Relaxed structures from a DFT study of the reaction O-Hf(C5H5)(NMe2)2* + O → O-Hf(C5H5)(NMe2)(NMeCH2)* + OH (hydrogen abstraction by a radical; following O-H* + HfCp(NMe2)3 → O-Hf(C5H5)(NMe2)2* + HNMe2; the grafted Hf is bonded to one O of the surface) on α-cristobalite SiO2(101) with 4.9 single silanols per nm²

They can include metastable forms and reference structures, such as a clean host or a free molecule. Learned potentials proposed many of the starting structures, and made any amorphous part.

A slab (C9H32HfN2O64Si32), relaxed in r2SCAN+rVV10 with the first 40 atoms held:
140
Lattice="12.8567 0 0 -2.0524 12.6918 0 0 0 25" pbc="T T F"
H 7.08 2.814 6
H 3.353 5.987 6
H -0.375 9.16 6
H 8.755 12.333 6
H 1.73 0.184 6.474
H 10.859 3.357 6.474
H 7.132 6.53 6.474
H 3.405 9.703 6.474
O 5.86 1.102 7.332
O 2.133 4.275 7.332
O 11.262 7.448 7.332
O 7.535 10.621 7.332
Si 6.589 2.542 7.355
Si 2.862 5.715 7.355
Si -0.866 8.888 7.355
Si 8.264 12.061 7.355
Si 2.254 0.294 7.843
O 9.266 0.518 7.774
Si 11.383 3.467 7.843
O 5.539 3.691 7.774
Si 7.656 6.64 7.843
O 1.812 6.864 7.774
Si 3.929 9.813 7.843
O 10.942 10.037 7.774
O 0 2.816 7.898
O 9.129 5.989 7.898
O 5.402 9.162 7.898
O 1.675 12.335 7.898
Si 5.232 0.017 8.345
O 2.383 1.84 8.29
Si 1.505 3.19 8.345
O 11.512 5.013 8.29
Si 10.634 6.363 8.345
O 7.785 8.186 8.29
Si 6.907 9.536 8.345
O 4.058 11.358 8.29
O 7.806 2.577 8.414
O 4.078 5.75 8.414
O 0.351 8.923 8.414
O 9.48 12.096 8.414
Si 10.777 11.238 8.85
Si 9.109 1.721 8.85
O 10.408 2.679 8.864
Si 5.376 4.891 8.861
O 6.68 5.845 8.864
Si 1.649 8.064 8.854
O 2.953 9.018 8.865
O -0.774 12.19 8.865
O 5.223 0.621 9.849
O 1.536 3.873 9.798
O 10.663 7.005 9.824
O 6.956 10.167 9.824
O 10.549 10.67 10.344
O 8.938 1.157 10.354
O 5.184 4.336 10.371
O 1.443 7.49 10.351
O 0.141 2.146 11.175
Si 0.879 3.591 11.234
O 9.183 5.353 11.228
O 5.475 8.506 11.225
Si 4.604 0.393 11.328
Si 9.989 6.758 11.261
Si 6.27 9.92 11.255
O 1.752 11.678 11.351
O -0.185 4.758 11.582
O 8.984 7.974 11.601
O 5.262 11.141 11.558
O 3.609 1.61 11.699
Si 9.423 1.38 11.883
Si 5.65 4.532 11.914
Si 1.912 7.682 11.889
Si 11.057 10.865 11.867
O 10.905 0.796 12.131
O 3.394 7.08 12.112
O -0.345 10.206 12.055
O 7.129 3.932 12.15
Si 12.463 1.145 12.339
O 9.516 2.947 12.265
O 2.048 3.645 12.337
O 5.77 6.101 12.301
O 2.021 9.231 12.31
O -1.657 12.43 12.254
O 5.801 0.399 12.421
Si 8.674 4.318 12.373
O 11.144 6.753 12.396
Si 4.931 7.478 12.36
O 7.413 9.93 12.399
Si 1.179 10.611 12.435
Si -0.397 5.874 12.737
Si 5.09 12.244 12.736
O 8.385 0.582 12.826
Si 3.326 2.762 12.81
O 0.878 6.865 12.834
Si 8.748 9.088 12.753
O 10.002 10.107 12.842
O 4.618 3.747 12.882
O -0.137 1.885 13.773
O 8.906 5.017 13.832
O 5.105 8.209 13.815
O 1.314 11.201 13.913
H 0.799 1.963 14.035
H 4.857 10.512 14.101
O 2.825 2.162 14.215
H -0.43 4.223 14.242
H 9.814 4.973 14.164
O -0.734 5.135 14.152
H 5.999 8.201 14.182
O 8.438 8.353 14.175
O 4.967 11.469 14.16
H 8.724 7.437 14.262
H 1.343 0.015 14.918
H 3.245 1.493 14.862
H 10.714 11.684 14.907
H 3.028 8.832 15.212
H 5.688 0.452 15.332
C -1.401 12.154 15.565
H 5.258 2.114 15.761
Hf 1.253 11.329 15.884
C 5.174 1.064 16.076
C 2.726 9.344 16.114
H 0.134 0.204 16.188
N 3.772 0.664 16.192
H 4.303 10.905 16.352
N -0.69 11.168 16.366
H 10.504 9.887 16.466
H 0.847 8.296 16.684
C 3.407 10.43 16.72
C 1.58 9.061 16.894
H 5.709 0.961 17.031
H 3.135 2.52 16.983
C -1.613 10.359 17.127
C 3.106 1.45 17.227
H 2.061 1.153 17.323
H -1.091 9.572 17.666
C 2.686 10.809 17.877
H 10.688 10.965 17.856
C 1.559 9.966 17.984
H 3.59 1.321 18.206
H 2.942 11.616 18.547
H 0.807 10.019 18.755

A slab (C9H32HfN2O64Si32), relaxed in r2SCAN+rVV10 with the first 40 atoms held:
140
Lattice="12.8567 0 0 -2.0524 12.6918 0 0 0 25" pbc="T T F"
H 7.08 2.814 6
H 3.353 5.987 6
H -0.375 9.16 6
H 8.755 12.333 6
H 1.73 0.184 6.474
H 10.859 3.357 6.474
H 7.132 6.53 6.474
H 3.405 9.703 6.474
O 5.86 1.102 7.332
O 2.133 4.275 7.332
O 11.262 7.448 7.332
O 7.535 10.621 7.332
Si 6.589 2.542 7.355
Si 2.862 5.715 7.355
Si -0.866 8.888 7.355
Si 8.264 12.061 7.355
Si 2.254 0.294 7.843
O 9.266 0.518 7.774
Si 11.383 3.467 7.843
O 5.539 3.691 7.774
Si 7.656 6.64 7.843
O 1.812 6.864 7.774
Si 3.929 9.813 7.843
O 10.942 10.037 7.774
O 0 2.816 7.898
O 9.129 5.989 7.898
O 5.402 9.162 7.898
O 1.675 12.335 7.898
Si 5.232 0.017 8.345
O 2.383 1.84 8.29
Si 1.505 3.19 8.345
O 11.512 5.013 8.29
Si 10.634 6.363 8.345
O 7.785 8.186 8.29
Si 6.907 9.536 8.345
O 4.058 11.358 8.29
O 7.806 2.577 8.414
O 4.078 5.75 8.414
O 0.351 8.923 8.414
O 9.48 12.096 8.414
Si 9.108 1.721 8.851
O 10.408 2.678 8.864
Si 5.376 4.891 8.86
O 6.68 5.846 8.864
Si 1.649 8.064 8.853
O 2.954 9.018 8.865
Si 10.777 11.238 8.85
O -0.774 12.19 8.865
O 5.221 0.621 9.849
O 1.536 3.873 9.798
O 10.663 7.005 9.823
O 6.956 10.167 9.824
O 10.548 10.67 10.344
O 8.937 1.156 10.354
O 5.186 4.336 10.371
O 1.443 7.491 10.351
O 0.139 2.146 11.174
Si 0.877 3.59 11.233
O 9.182 5.354 11.227
O 5.474 8.508 11.225
Si 4.604 0.394 11.328
Si 9.988 6.759 11.26
Si 6.27 9.921 11.255
O 1.755 11.678 11.354
O -0.186 4.757 11.58
O 8.983 7.974 11.599
O 5.262 11.142 11.557
O 3.607 1.61 11.698
Si 9.423 1.38 11.884
Si 5.649 4.534 11.914
Si 1.911 7.682 11.889
Si 11.057 10.865 11.868
O 10.905 0.795 12.133
O 3.393 7.081 12.112
O -0.344 10.208 12.055
O 7.128 3.934 12.155
Si 12.462 1.145 12.339
O 9.514 2.946 12.265
O 2.045 3.644 12.337
O 5.769 6.103 12.302
O 2.02 9.231 12.313
O -1.658 12.43 12.255
O 5.803 0.404 12.42
Si 8.674 4.319 12.374
O 11.143 6.754 12.395
Si 4.93 7.479 12.36
O 7.413 9.93 12.399
Si 1.179 10.611 12.438
Si -0.399 5.873 12.735
Si 5.088 12.244 12.735
O 8.385 0.581 12.827
Si 3.325 2.762 12.808
O 0.877 6.863 12.832
Si 8.747 9.087 12.753
O 10.002 10.106 12.841
O 4.616 3.748 12.88
O -0.137 1.886 13.773
O 8.911 5.018 13.832
O 5.104 8.211 13.815
O 1.317 11.202 13.916
H 0.799 1.963 14.035
O -0.739 5.134 14.149
H 4.864 10.509 14.098
O 2.827 2.162 14.215
H -0.436 4.222 14.24
H 9.821 4.978 14.158
H 5.998 8.199 14.184
O 8.437 8.352 14.174
O 4.959 11.468 14.157
H 8.722 7.435 14.26
H 1.356 0.013 14.908
H 3.252 1.497 14.861
H 10.723 11.686 14.916
H 3.013 8.822 15.222
H 5.703 0.454 15.329
C -1.388 12.162 15.565
H 5.274 2.117 15.754
Hf 1.265 11.335 15.887
C 5.19 1.068 16.071
C 2.723 9.342 16.123
H 0.151 0.221 16.181
N 3.788 0.67 16.192
H 4.312 10.893 16.339
N -0.677 11.183 16.375
H 10.517 9.902 16.495
H 0.84 8.312 16.715
C 3.416 10.427 16.717
C 1.58 9.072 16.914
H 5.726 0.967 17.025
H 3.162 2.528 16.985
C -1.6 10.386 17.147
C 3.126 1.458 17.227
H 2.079 1.168 17.321
H -1.078 9.608 17.702
C 2.706 10.819 17.877
H 10.7 11.005 17.865
C 1.575 9.985 17.998
H 3.608 1.324 18.206
H 2.974 11.629 18.539
H 0.826 10.051 18.773

A slab (C9H31HfN2O64Si32, net moment 1 μB), relaxed in r2SCAN+rVV10 with the first 40 atoms held:
139
Lattice="12.8567 0 0 -2.0524 12.6918 0 0 0 25" pbc="T T F"
H 7.08 2.814 6
H 3.353 5.987 6
H -0.375 9.16 6
H 8.755 12.333 6
H 1.73 0.184 6.474
H 10.859 3.357 6.474
H 7.132 6.53 6.474
H 3.405 9.703 6.474
O 5.86 1.102 7.332
O 2.133 4.275 7.332
O 11.262 7.448 7.332
O 7.535 10.621 7.332
Si 6.589 2.542 7.355
Si 2.862 5.715 7.355
Si -0.866 8.888 7.355
Si 8.264 12.061 7.355
Si 2.254 0.294 7.843
O 9.266 0.518 7.774
Si 11.383 3.467 7.843
O 5.539 3.691 7.774
Si 7.656 6.64 7.843
O 1.812 6.864 7.774
Si 3.929 9.813 7.843
O 10.942 10.037 7.774
O 0 2.816 7.898
O 9.129 5.989 7.898
O 5.402 9.162 7.898
O 1.675 12.335 7.898
Si 5.232 0.017 8.345
O 2.383 1.84 8.29
Si 1.505 3.19 8.345
O 11.512 5.013 8.29
Si 10.634 6.363 8.345
O 7.785 8.186 8.29
Si 6.907 9.536 8.345
O 4.058 11.358 8.29
O 7.806 2.577 8.414
O 4.078 5.75 8.414
O 0.351 8.923 8.414
O 9.48 12.096 8.414
Si 9.108 1.721 8.851
O 10.408 2.678 8.864
Si 5.375 4.891 8.86
O 6.68 5.845 8.864
Si 1.649 8.064 8.852
O 2.954 9.017 8.865
Si 10.776 11.238 8.851
O -0.774 12.189 8.865
O 5.226 0.629 9.846
O 1.537 3.874 9.797
O 10.666 7.003 9.824
O 6.952 10.165 9.826
O 1.443 7.483 10.348
O 10.543 10.671 10.344
O 8.937 1.156 10.354
O 5.183 4.332 10.369
O 0.143 2.139 11.164
Si 0.88 3.583 11.231
O 9.189 5.344 11.224
O 5.484 8.492 11.223
Si 4.608 0.386 11.323
Si 9.994 6.749 11.261
Si 6.275 9.909 11.26
O 1.764 11.665 11.319
O -0.182 4.749 11.585
O 8.987 7.963 11.603
O 5.263 11.123 11.58
O 3.603 1.59 11.708
Si 9.425 1.374 11.884
Si 5.65 4.521 11.912
Si 1.915 7.674 11.884
Si 11.059 10.863 11.867
O -0.342 10.201 12.033
O 10.908 0.79 12.129
O 7.131 3.923 12.144
O 3.397 7.074 12.107
Si 12.466 1.142 12.333
O 9.517 2.94 12.272
O 2.051 3.635 12.333
O 5.77 6.089 12.305
O 2.024 9.225 12.299
O -1.654 12.427 12.251
O 5.803 0.391 12.418
Si 8.675 4.311 12.37
O 11.147 6.745 12.396
Si 4.935 7.467 12.357
O 7.42 9.916 12.402
Si 1.183 10.606 12.404
Si -0.393 5.866 12.738
Si 5.09 12.237 12.747
O 8.388 0.573 12.825
Si 3.326 2.75 12.811
O 0.881 6.86 12.832
Si 8.757 9.077 12.755
O 10.01 10.098 12.843
O 4.621 3.73 12.877
O -0.132 1.896 13.759
O 8.902 5.019 13.827
O 5.11 8.2 13.812
O 1.321 11.214 13.876
H 0.805 1.966 14.02
H 4.879 10.523 14.138
O 2.82 2.167 14.223
H -0.431 4.216 14.244
H 9.807 4.969 14.165
O -0.727 5.131 14.155
H 8.72 7.415 14.248
H 6 8.181 14.186
O 8.464 8.342 14.18
O 4.957 11.484 14.181
H 3.213 1.48 14.858
H 3.114 8.942 15.079
H 10.47 11.951 15.101
H 1.178 0.32 15.374
H 5.62 0.465 15.351
C -1.427 12.105 15.584
Hf 1.194 11.292 15.833
H 5.171 2.096 15.87
H 10.52 9.693 15.894
C 2.736 9.367 15.997
C 5.1 1.03 16.126
N 3.701 0.611 16.221
N -0.811 11.094 16.266
H 0.888 8.183 16.361
H 4.223 10.964 16.46
C 1.561 8.967 16.677
C 11.149 10.042 16.72
C 3.328 10.425 16.733
H 3.011 2.435 17.042
H 5.635 0.882 17.075
H -1.146 9.196 17.107
C 3.019 1.361 17.272
H 1.984 1.032 17.377
H 10.489 10.418 17.509
C 1.43 9.776 17.834
C 2.52 10.673 17.868
H 3.518 1.236 18.243
H 0.627 9.735 18.552
H 2.696 11.433 18.616

A slab (C9H31HfN2O64Si32, net moment 1 μB), relaxed in r2SCAN+rVV10 with the first 40 atoms held:
139
Lattice="12.8567 0 0 -2.0524 12.6918 0 0 0 25" pbc="T T F"
H 7.08 2.814 6
H 3.353 5.987 6
H -0.375 9.16 6
H 8.755 12.333 6
H 1.73 0.184 6.474
H 10.859 3.357 6.474
H 7.132 6.53 6.474
H 3.405 9.703 6.474
O 5.86 1.102 7.332
O 2.133 4.275 7.332
O 11.262 7.448 7.332
O 7.535 10.621 7.332
Si 6.589 2.542 7.355
Si 2.862 5.715 7.355
Si -0.866 8.888 7.355
Si 8.264 12.061 7.355
Si 2.254 0.294 7.843
O 9.266 0.518 7.774
Si 11.383 3.467 7.843
O 5.539 3.691 7.774
Si 7.656 6.64 7.843
O 1.812 6.864 7.774
Si 3.929 9.813 7.843
O 10.942 10.037 7.774
O 0 2.816 7.898
O 9.129 5.989 7.898
O 5.402 9.162 7.898
O 1.675 12.335 7.898
Si 5.232 0.017 8.345
O 2.383 1.84 8.29
Si 1.505 3.19 8.345
O 11.512 5.013 8.29
Si 10.634 6.363 8.345
O 7.785 8.186 8.29
Si 6.907 9.536 8.345
O 4.058 11.358 8.29
O 7.806 2.577 8.414
O 4.078 5.75 8.414
O 0.351 8.923 8.414
O 9.48 12.096 8.414
Si 9.107 1.72 8.853
O 10.408 2.677 8.863
Si 5.378 4.893 8.855
O 6.68 5.847 8.864
Si 1.649 8.067 8.852
O 2.954 9.018 8.864
Si 10.778 11.238 8.853
O -0.775 12.192 8.864
O 5.258 0.612 9.844
O 1.521 3.841 9.818
O 10.661 7.006 9.822
O 6.922 10.181 9.823
O 10.565 10.668 10.348
O 8.932 1.155 10.357
O 5.187 4.33 10.359
O 1.442 7.502 10.35
O 0.099 2.145 11.23
O 9.181 5.346 11.218
O 5.452 8.523 11.223
Si 4.601 0.394 11.3
Si 0.849 3.581 11.253
Si 9.974 6.759 11.254
Si 6.246 9.937 11.264
O 1.722 11.698 11.336
O 3.61 1.643 11.583
O -0.194 4.765 11.594
O 8.956 7.964 11.584
O 5.235 11.147 11.61
Si 9.397 1.377 11.894
Si 5.653 4.548 11.897
Si 1.907 7.708 11.887
Si 11.051 10.853 11.883
O 3.382 7.091 12.115
O -0.345 10.219 12.098
O 10.87 0.775 12.158
O 7.123 3.94 12.152
O 9.508 2.946 12.267
O 5.764 6.115 12.274
O 2.017 9.26 12.307
O -1.68 12.418 12.277
O 5.756 0.412 12.435
Si 12.425 1.12 12.378
O 2.017 3.626 12.371
Si 8.672 4.32 12.371
O 11.125 6.762 12.392
Si 4.922 7.49 12.359
O 7.403 9.933 12.392
Si 1.18 10.645 12.456
Si 3.339 2.761 12.718
Si -0.411 5.896 12.737
Si 8.726 9.075 12.743
O 8.339 0.605 12.833
O 4.599 3.765 12.847
O 0.861 6.888 12.817
O 9.989 10.08 12.831
Si 5.048 12.258 12.781
O -0.174 1.818 13.834
O 8.901 5.03 13.824
O 5.09 8.195 13.82
O 1.352 11.272 13.919
H 0.754 1.829 14.112
O 2.954 2.011 14.117
H 3.338 1.135 14.248
H 9.805 4.986 14.167
O -0.742 5.176 14.162
H 8.689 7.416 14.247
H 5.98 8.225 14.195
O 8.414 8.337 14.16
O 4.921 11.553 14.233
H -0.41 4.28 14.29
H 4.727 10.608 14.268
H 2.799 7.743 14.744
H 1.186 8.465 14.905
H -1.134 11.885 15.231
H 5.135 0.961 15.44
H 10.588 10.551 15.409
C 2.07 8.134 15.457
Hf 1.489 10.913 15.903
C -1.47 11.102 15.922
H 1.751 7.32 16.117
N 2.648 9.239 16.233
C 4.724 0.422 16.281
N -0.374 10.222 16.286
H 2.633 1.193 16.447
H 11.301 8.518 16.67
C 3.408 0.534 16.806
H 10.943 11.599 16.8
H 4.127 7.868 16.877
C 3.756 8.883 16.935
H 4.383 11.844 16.875
C 3.369 12.165 17.054
C -0.806 9.157 17.161
H 0.038 8.53 17.45
H 4.264 9.615 17.542
C 1.255 12.356 17.92
H -1.267 9.548 18.081
C 2.494 11.697 18.068
H 0.376 12.208 18.528
H 2.724 10.945 18.809

A slab (C9H31HfN2O64Si32, net moment 1 μB), relaxed in r2SCAN+rVV10 with the first 40 atoms held:
139
Lattice="12.8567 0 0 -2.0524 12.6918 0 0 0 25" pbc="T T F"
H 7.08 2.814 6
H 3.353 5.987 6
H -0.375 9.16 6
H 8.755 12.333 6
H 1.73 0.184 6.474
H 10.859 3.357 6.474
H 7.132 6.53 6.474
H 3.405 9.703 6.474
O 5.86 1.102 7.332
O 2.133 4.275 7.332
O 11.262 7.448 7.332
O 7.535 10.621 7.332
Si 6.589 2.542 7.355
Si 2.862 5.715 7.355
Si -0.866 8.888 7.355
Si 8.264 12.061 7.355
Si 2.254 0.294 7.843
O 9.266 0.518 7.774
Si 11.383 3.467 7.843
O 5.539 3.691 7.774
Si 7.656 6.64 7.843
O 1.812 6.864 7.774
Si 3.929 9.813 7.843
O 10.942 10.037 7.774
O 0 2.816 7.898
O 9.129 5.989 7.898
O 5.402 9.162 7.898
O 1.675 12.335 7.898
Si 5.232 0.017 8.345
O 2.383 1.84 8.29
Si 1.505 3.19 8.345
O 11.512 5.013 8.29
Si 10.634 6.363 8.345
O 7.785 8.186 8.29
Si 6.907 9.536 8.345
O 4.058 11.358 8.29
O 7.806 2.577 8.414
O 4.078 5.75 8.414
O 0.351 8.923 8.414
O 9.48 12.096 8.414
Si 10.777 11.239 8.85
Si 9.108 1.721 8.85
O 10.407 2.679 8.864
Si 5.376 4.891 8.861
O 6.68 5.846 8.864
Si 1.649 8.065 8.854
O 2.954 9.018 8.865
O -0.774 12.19 8.865
O 5.222 0.623 9.847
O 1.534 3.874 9.798
O 10.657 7.004 9.825
O 6.954 10.171 9.821
O 10.551 10.669 10.343
O 8.941 1.148 10.351
O 5.188 4.333 10.37
O 1.448 7.492 10.352
O 0.134 2.155 11.179
Si 0.875 3.597 11.234
O 9.177 5.363 11.241
O 5.477 8.511 11.225
Si 4.603 0.401 11.327
Si 9.986 6.766 11.267
Si 6.268 9.927 11.252
O 1.755 11.684 11.354
O -0.185 4.767 11.58
O 8.988 7.987 11.609
O 5.257 11.146 11.555
O 3.606 1.617 11.693
Si 9.425 1.377 11.88
Si 5.652 4.533 11.913
Si 1.917 7.687 11.89
Si 11.061 10.869 11.865
O 10.907 0.792 12.136
O 3.399 7.087 12.117
O -0.341 10.211 12.056
O 9.518 2.946 12.248
O 7.129 3.931 12.158
O -1.651 12.434 12.246
Si 12.463 1.146 12.341
O 2.044 3.651 12.336
O 5.772 6.103 12.294
O 2.025 9.237 12.309
O 5.802 0.413 12.419
Si 8.676 4.315 12.379
O 11.145 6.762 12.397
Si 4.938 7.481 12.361
O 7.413 9.947 12.394
Si 1.183 10.616 12.436
Si -0.396 5.883 12.737
Si 5.086 12.249 12.733
O 8.385 0.582 12.824
Si 3.323 2.767 12.806
O 0.88 6.871 12.833
Si 8.744 9.105 12.755
O 10.004 10.118 12.842
O 4.615 3.751 12.879
O -0.129 1.874 13.779
O 8.915 4.989 13.846
O 5.125 8.21 13.816
O 1.319 11.205 13.916
H 0.809 1.957 14.033
H 4.89 10.514 14.104
O 2.822 2.162 14.209
H 9.827 4.955 14.167
O -0.735 5.144 14.151
H 6.021 8.189 14.179
O 8.405 8.39 14.179
O 4.948 11.476 14.156
H -0.414 4.24 14.254
H 8.79 7.524 14.346
H 3.252 1.502 14.859
H 10.741 11.629 14.917
H -0.679 12.647 14.887
H 3.114 8.886 15.233
H 5.714 0.514 15.301
C -1.379 12.129 15.552
H 5.259 2.165 15.748
Hf 1.308 11.345 15.886
C 5.197 1.111 16.054
C 2.799 9.396 16.132
H 0.167 0.199 16.151
N 3.803 0.686 16.182
H 4.357 10.975 16.382
N -0.673 11.164 16.4
H 0.923 8.331 16.689
C 3.464 10.49 16.745
C 1.651 9.099 16.906
H 5.743 1.009 17.003
H 3.128 2.527 16.979
H 10.287 10.525 17.087
C 3.133 1.457 17.226
C -1.497 10.405 17.165
H 2.097 1.132 17.34
H -1.082 9.636 17.796
C 2.732 10.858 17.898
C 1.614 10.005 17.996
H 3.635 1.343 18.197
H 2.975 11.669 18.569
H 0.852 10.054 18.758

A slab (C9H31HfN2O64Si32, net moment 1 μB), relaxed in r2SCAN+rVV10 with the first 40 atoms held:
139
Lattice="12.8567 0 0 -2.0524 12.6918 0 0 0 25" pbc="T T F"
H 7.08 2.814 6
H 3.353 5.987 6
H -0.375 9.16 6
H 8.755 12.333 6
H 1.73 0.184 6.474
H 10.859 3.357 6.474
H 7.132 6.53 6.474
H 3.405 9.703 6.474
O 5.86 1.102 7.332
O 2.133 4.275 7.332
O 11.262 7.448 7.332
O 7.535 10.621 7.332
Si 6.589 2.542 7.355
Si 2.862 5.715 7.355
Si -0.866 8.888 7.355
Si 8.264 12.061 7.355
Si 2.254 0.294 7.843
O 9.266 0.518 7.774
Si 11.383 3.467 7.843
O 5.539 3.691 7.774
Si 7.656 6.64 7.843
O 1.812 6.864 7.774
Si 3.929 9.813 7.843
O 10.942 10.037 7.774
O 0 2.816 7.898
O 9.129 5.989 7.898
O 5.402 9.162 7.898
O 1.675 12.335 7.898
Si 5.232 0.017 8.345
O 2.383 1.84 8.29
Si 1.505 3.19 8.345
O 11.512 5.013 8.29
Si 10.634 6.363 8.345
O 7.785 8.186 8.29
Si 6.907 9.536 8.345
O 4.058 11.358 8.29
O 7.806 2.577 8.414
O 4.078 5.75 8.414
O 0.351 8.923 8.414
O 9.48 12.096 8.414
Si 9.108 1.721 8.851
O 10.408 2.678 8.864
Si 5.376 4.891 8.86
O 6.68 5.845 8.864
Si 1.649 8.064 8.853
O 2.953 9.018 8.865
Si 10.777 11.238 8.852
O -0.774 12.189 8.865
O 5.225 0.627 9.846
O 1.537 3.875 9.797
O 10.665 7.004 9.824
O 6.951 10.166 9.825
O 1.443 7.482 10.347
O 10.549 10.674 10.348
O 8.935 1.157 10.354
O 5.184 4.333 10.369
O 0.139 2.143 11.163
Si 0.877 3.587 11.23
O 9.183 5.351 11.225
O 5.476 8.501 11.224
Si 4.605 0.391 11.323
Si 9.99 6.756 11.26
Si 6.271 9.916 11.259
O 1.758 11.673 11.328
O -0.185 4.755 11.58
O 8.985 7.971 11.599
O 5.262 11.133 11.573
O 3.604 1.601 11.701
Si 9.422 1.379 11.883
Si 5.649 4.527 11.911
Si 1.913 7.675 11.884
Si 11.057 10.87 11.874
O 10.904 0.794 12.129
O 7.129 3.928 12.149
O 3.394 7.075 12.111
O -0.343 10.21 12.054
Si 12.461 1.149 12.334
O 9.515 2.946 12.267
O 2.046 3.64 12.334
O 5.77 6.095 12.3
O 2.023 9.228 12.295
O -1.658 12.434 12.258
O 5.8 0.398 12.418
Si 8.674 4.317 12.371
O 11.144 6.75 12.395
Si 4.932 7.472 12.358
O 7.415 9.923 12.401
Si 1.185 10.61 12.414
Si -0.397 5.869 12.736
Si 5.087 12.243 12.744
O 8.384 0.581 12.826
Si 3.323 2.757 12.808
O 0.877 6.863 12.831
Si 8.752 9.083 12.753
O 10.004 10.104 12.845
O 4.617 3.74 12.877
O -0.143 1.908 13.758
O 8.905 5.022 13.828
O 5.11 8.202 13.814
O 1.342 11.207 13.888
H 0.792 1.981 14.023
O -0.733 5.13 14.15
H 4.87 10.525 14.129
O 2.822 2.167 14.218
H -0.445 4.212 14.234
H 9.812 4.975 14.162
H 8.717 7.42 14.247
H 6.004 8.189 14.181
O 8.45 8.344 14.175
O 4.955 11.485 14.176
H 3.23 1.488 14.854
H 3.128 8.916 15.145
H 10.479 11.954 15.154
H 1.226 0.293 15.267
H 5.662 0.481 15.356
C -1.397 12.121 15.586
H 5.198 2.121 15.832
Hf 1.241 11.307 15.846
H 10.527 9.753 16.049
C 5.131 1.061 16.114
C 2.764 9.374 16.053
N 3.735 0.634 16.207
N -0.763 11.136 16.291
H 0.908 8.221 16.474
H 4.271 10.969 16.452
C 1.592 9.007 16.758
C 11.202 10.121 16.829
C 3.375 10.447 16.751
H 3.048 2.462 17.019
H 5.66 0.939 17.07
C 3.044 1.389 17.25
H -1.09 9.278 17.221
H 2.005 1.067 17.337
H 10.589 10.538 17.634
C 1.484 9.852 17.892
C 2.584 10.737 17.887
H 3.528 1.26 18.228
H 0.689 9.841 18.621
H 2.776 11.518 18.609
